Relaxed structures: P21/c ZrO2(11-1) on Pnnm CaBr2(100)

2 cells of ZrO2(11-1) on 3 of CaBr2(100), with [101] along [010]; the film is strained by +2.2% and −1.4% in the plane and −0.1% along its normal. The learned potential PET-MAD placed the film on the substrate, for up to three pairs of terminations. DFT then relaxed up to 6 Å on each side of the interface, with the rest of the substrate held and the rest of the film rigid, and the same atoms of each slab alone.

The interface (36 Br, 18 Ca, 96 O and 48 Zr atoms), relaxed in r2SCAN+rVV10:
198
Lattice="0 6.8963 0 -12.9992 0 0 0 0 51.84" pbc="T T F"
Br -8.667 2.898 6.554
Br -4.333 2.898 6.554
Br 0 2.898 6.554
Ca -10.832 3.378 8.268
Ca -6.499 3.378 8.268
Ca -2.166 3.378 8.268
Br -10.834 0.948 9.828
Br -6.501 0.948 9.828
Br -2.168 0.948 9.828
Br -8.666 4.471 9.91
Br -4.333 4.471 9.91
Br 0 4.471 9.91
Ca -8.668 6.867 11.5
Ca -4.335 6.867 11.5
Ca -0.002 6.867 11.5
Br -10.833 5.697 12.993
Br -6.5 5.697 12.993
Br -2.167 5.697 12.993
Br -8.666 2.249 13.32
Br -4.333 2.249 13.32
Br 0 2.249 13.32
Ca -10.833 3.448 14.805
Ca -6.5 3.448 14.805
Ca -2.167 3.448 14.805
Br -8.666 4.648 16.291
Br -4.333 4.648 16.291
Br 0 4.648 16.291
Br -10.833 1.199 16.618
Br -6.5 1.199 16.618
Br -2.167 1.199 16.618
Ca -8.666 0 18.103
Ca -4.333 0 18.103
Ca 0 0 18.103
Br -10.833 5.697 19.588
Br -6.5 5.697 19.588
Br -2.167 5.697 19.588
Br -8.666 2.249 19.916
Br -4.333 2.249 19.916
Br 0 2.249 19.916
Ca -6.463 3.449 21.264
Ca -10.958 3.473 21.509
Ca -2.096 3.507 21.539
Br -12.955 5.379 22.413
Br -4.384 4.924 22.524
Br -8.609 4.612 22.752
Br -2.653 1.258 23.477
Br -11.708 2.221 23.988
Br -6.463 0.432 24.718
Ca -0.445 0.114 24.861
Br -1.807 4.413 25.144
Ca -3.961 6.172 25.205
Ca -7.987 5.057 25.451
Br -5.497 3.562 25.567
Br -10.765 6.073 25.756
O -1.85 0.113 26.872
O -8.517 3.573 27.06
O -4.232 5.418 27.513
O -7.674 6.423 27.45
O -1.071 3.054 27.621
O -10.773 1.759 27.686
Zr -8.633 1.708 27.919
Zr -2.024 5.065 27.867
O -4.132 1.335 28.04
O -12.978 5.31 28.03
O -6.573 1.835 28.126
Zr -5.716 6.785 28.206
Zr -12.132 3.266 28.268
Zr -5.035 3.27 28.279
Zr -2.086 1.432 28.421
Zr -11.466 6.676 28.429
O -10.614 4.683 28.586
Zr -8.598 4.906 28.639
O -12.903 1.195 28.987
O -3.112 3.51 29.043
O -6.384 4.711 28.973
O -9.49 0.025 29.169
O -2.265 6.374 29.433
O -8.697 2.874 29.54
O -5.924 0.024 30.179
O -12.496 3.442 30.209
O -5.247 2.911 30.52
O -11.748 6.373 30.578
O -1.906 1.688 30.672
O -8.361 5.114 30.777
Zr -12.715 1.458 31.089
Zr -6.174 4.904 31.097
O -10.671 1.704 31.278
Zr -3.249 3.194 31.306
O -4.163 5.152 31.278
Zr -9.733 6.646 31.35
Zr -2.625 6.533 31.445
Zr -9.126 3.065 31.519
O -1.704 4.577 31.52
O -8.195 1.115 31.606
Zr -6.179 1.369 31.749
Zr -12.692 4.805 31.754
O -3.998 1.144 32.101
O -10.506 4.585 32.113
O -7.102 3.349 32.271
O -0.645 6.805 32.255
O -12.877 2.815 32.64
O -6.377 6.263 32.64
O -3.599 3.353 33.343
O -10.098 6.801 33.343
O -9.354 2.812 33.725
O -2.854 6.26 33.725
O -5.983 1.588 33.879
O -12.483 5.036 33.879
Zr -3.793 1.371 34.243
Zr -10.293 4.819 34.243
O -1.771 1.599 34.43
O -8.271 5.048 34.43
Zr -7.365 3.101 34.506
Zr -0.865 6.549 34.506
Zr -0.223 2.98 34.641
Zr -6.722 6.428 34.641
O -12.316 1.032 34.718
O -5.817 4.48 34.718
Zr -10.294 1.262 34.903
Zr -3.795 4.71 34.903
O -8.104 1.046 35.266
O -1.604 4.494 35.266
O -11.237 3.269 35.423
O -4.737 6.718 35.423
O -3.985 2.727 35.805
O -10.485 6.175 35.805
O -7.706 3.265 36.507
O -1.206 6.713 36.507
O -0.462 2.724 36.89
O -6.961 6.172 36.89
O -10.091 1.5 37.043
O -3.591 4.949 37.043
Zr -7.9 1.283 37.407
Zr -1.401 4.731 37.407
O -5.879 1.512 37.594
O -12.378 4.96 37.594
Zr -11.473 3.013 37.67
Zr -4.973 6.461 37.67
Zr -4.33 2.892 37.806
Zr -10.83 6.34 37.806
O -3.425 0.944 37.883
O -9.924 4.392 37.883
Zr -1.402 1.174 38.068
Zr -7.902 4.622 38.068
O -12.211 0.958 38.43
O -5.712 4.406 38.43
O -2.345 3.181 38.588
O -8.844 6.63 38.588
O -8.093 2.639 38.97
O -1.593 6.087 38.97
O -11.814 3.177 39.672
O -5.314 6.625 39.672
O -4.569 2.636 40.055
O -11.069 6.084 40.055
O -1.185 1.405 40.197
O -7.684 4.854 40.197
Zr -12.006 1.183 40.559
Zr -5.506 4.631 40.559
O -10.001 1.421 40.743
O -3.501 4.869 40.743
Zr -2.56 2.913 40.822
Zr -9.06 6.362 40.822
O -7.521 0.855 41.031
Zr -8.477 2.812 40.988
O -1.022 4.303 41.031
Zr -1.977 6.26 40.988
Zr -5.486 1.078 41.221
Zr -11.985 4.526 41.221
O -3.308 0.889 41.592
O -9.807 4.337 41.592
O -6.447 3.083 41.771
O -12.946 6.531 41.771
O -12.264 2.52 42.152
O -5.765 5.968 42.152
O -2.898 3.096 42.815
O -9.398 6.545 42.815
O -8.656 2.555 43.161
O -2.156 6.003 43.161
O -5.26 1.307 43.322
O -11.76 4.755 43.322
Zr -3.127 1.114 43.886
Zr -6.703 2.75 43.857
Zr -9.627 4.562 43.886
Zr -0.203 6.198 43.857
Zr -12.512 2.71 44.118
Zr -6.012 6.158 44.118
O -1.081 1.247 44.212
O -7.581 4.696 44.212
O -11.693 0.69 44.269
O -5.194 4.138 44.269
Zr -9.602 0.853 44.401
Zr -3.102 4.301 44.401
O -7.369 0.909 44.766
O -10.588 2.906 44.844
O -0.869 4.358 44.766
O -4.089 6.354 44.844
O -3.254 2.54 45.289
O -9.754 5.988 45.289

The strained slab of P21/c ZrO2(11-1) alone (96 O and 48 Zr atoms), relaxed in r2SCAN+rVV10:
144
Lattice="0 6.8963 0 -12.9992 0 0 0 0 32" pbc="T T F"
O -8.457 3.443 6.875
O -1.957 6.891 6.875
O -1.123 3.078 7.314
O -7.623 6.526 7.314
O -10.823 1.622 7.398
O -4.323 5.07 7.398
Zr -8.609 1.666 7.759
Zr -2.109 5.114 7.758
O -6.51 1.842 7.883
O -0.01 5.29 7.883
O -4.123 1.287 7.959
Zr -12.191 3.276 8.036
O -10.622 4.735 7.959
Zr -5.691 6.724 8.036
Zr -2.071 1.405 8.271
Zr -5.002 3.225 8.296
Zr -8.571 4.853 8.27
Zr -11.502 6.673 8.296
O -12.935 1.24 8.83
O -6.435 4.688 8.83
O -3.042 3.426 9
O -9.542 6.874 9
O -8.799 2.884 9.345
O -2.3 6.332 9.345
O -5.938 0.026 10.003
O -12.438 3.474 10.003
O -5.26 2.91 10.381
O -11.759 6.358 10.381
O -1.889 1.648 10.575
O -8.388 5.096 10.575
Zr -12.717 1.466 10.935
Zr -6.218 4.914 10.935
O -10.681 1.691 11.121
O -4.182 5.139 11.121
Zr -3.223 3.18 11.167
Zr -9.722 6.628 11.167
Zr -9.139 3.074 11.337
Zr -2.639 6.522 11.337
O -8.2 1.114 11.41
O -1.7 4.562 11.41
Zr -6.193 1.356 11.598
Zr -12.692 4.804 11.598
O -4.016 1.139 11.951
O -10.516 4.587 11.952
O -7.119 3.343 12.105
O -0.619 6.791 12.105
O -12.883 2.814 12.485
O -6.384 6.263 12.485
O -3.605 3.353 13.187
O -10.105 6.801 13.187
O -9.36 2.812 13.57
O -2.861 6.26 13.57
O -5.99 1.588 13.723
O -12.49 5.036 13.723
Zr -3.8 1.371 14.087
Zr -10.299 4.819 14.087
O -1.778 1.599 14.274
Zr -7.372 3.1 14.35
O -8.277 5.048 14.274
Zr -0.872 6.548 14.35
Zr -0.23 2.98 14.485
Zr -6.729 6.428 14.485
O -12.323 1.031 14.562
O -5.824 4.48 14.562
Zr -10.301 1.262 14.747
Zr -3.801 4.71 14.747
O -8.111 1.046 15.11
O -1.611 4.494 15.11
O -11.243 3.269 15.267
O -4.744 6.717 15.267
O -3.992 2.727 15.649
O -10.491 6.175 15.649
O -7.713 3.265 16.351
O -1.213 6.713 16.351
O -0.469 2.724 16.734
O -6.968 6.172 16.734
O -10.098 1.5 16.887
O -3.598 4.948 16.887
Zr -7.907 1.283 17.252
Zr -1.408 4.731 17.252
O -5.885 1.511 17.438
O -12.385 4.96 17.438
Zr -11.479 3.013 17.515
Zr -4.98 6.461 17.515
O -3.431 0.944 17.727
Zr -4.337 2.892 17.65
O -9.931 4.392 17.727
Zr -10.837 6.34 17.65
Zr -1.409 1.174 17.912
Zr -7.909 4.622 17.912
O -12.218 0.958 18.274
O -5.719 4.406 18.274
O -2.352 3.181 18.432
O -8.851 6.629 18.432
O -8.099 2.639 18.814
O -1.6 6.087 18.814
O -11.82 3.177 19.516
O -5.321 6.625 19.516
O -4.576 2.636 19.899
O -11.076 6.084 19.899
O -1.192 1.405 20.041
O -7.691 4.853 20.041
Zr -12.013 1.183 20.403
Zr -5.513 4.631 20.403
O -10.008 1.421 20.587
O -3.508 4.869 20.587
Zr -2.567 2.913 20.666
Zr -9.067 6.361 20.666
Zr -8.484 2.811 20.833
Zr -1.984 6.26 20.833
O -7.528 0.855 20.875
O -1.029 4.303 20.875
Zr -5.493 1.077 21.065
Zr -11.992 4.526 21.065
O -3.314 0.888 21.436
O -9.814 4.337 21.436
O -6.454 3.082 21.615
O -12.953 6.53 21.615
O -12.271 2.52 21.996
O -5.772 5.968 21.996
O -2.905 3.096 22.659
O -9.405 6.544 22.659
O -8.662 2.554 23.005
O -2.163 6.003 23.005
O -5.267 1.307 23.167
O -11.766 4.755 23.167
Zr -3.134 1.114 23.731
Zr -6.71 2.75 23.701
Zr -9.634 4.562 23.731
Zr -0.21 6.198 23.701
Zr -12.519 2.71 23.962
Zr -6.019 6.158 23.962
O -11.7 0.69 24.113
O -1.088 1.247 24.056
O -5.2 4.138 24.113
O -7.587 4.695 24.056
Zr -9.609 0.852 24.245
Zr -3.109 4.301 24.245
O -7.376 0.909 24.61
O -0.876 4.357 24.61
O -10.595 2.906 24.688
O -4.096 6.354 24.688
O -3.261 2.54 25.133
O -9.76 5.988 25.133
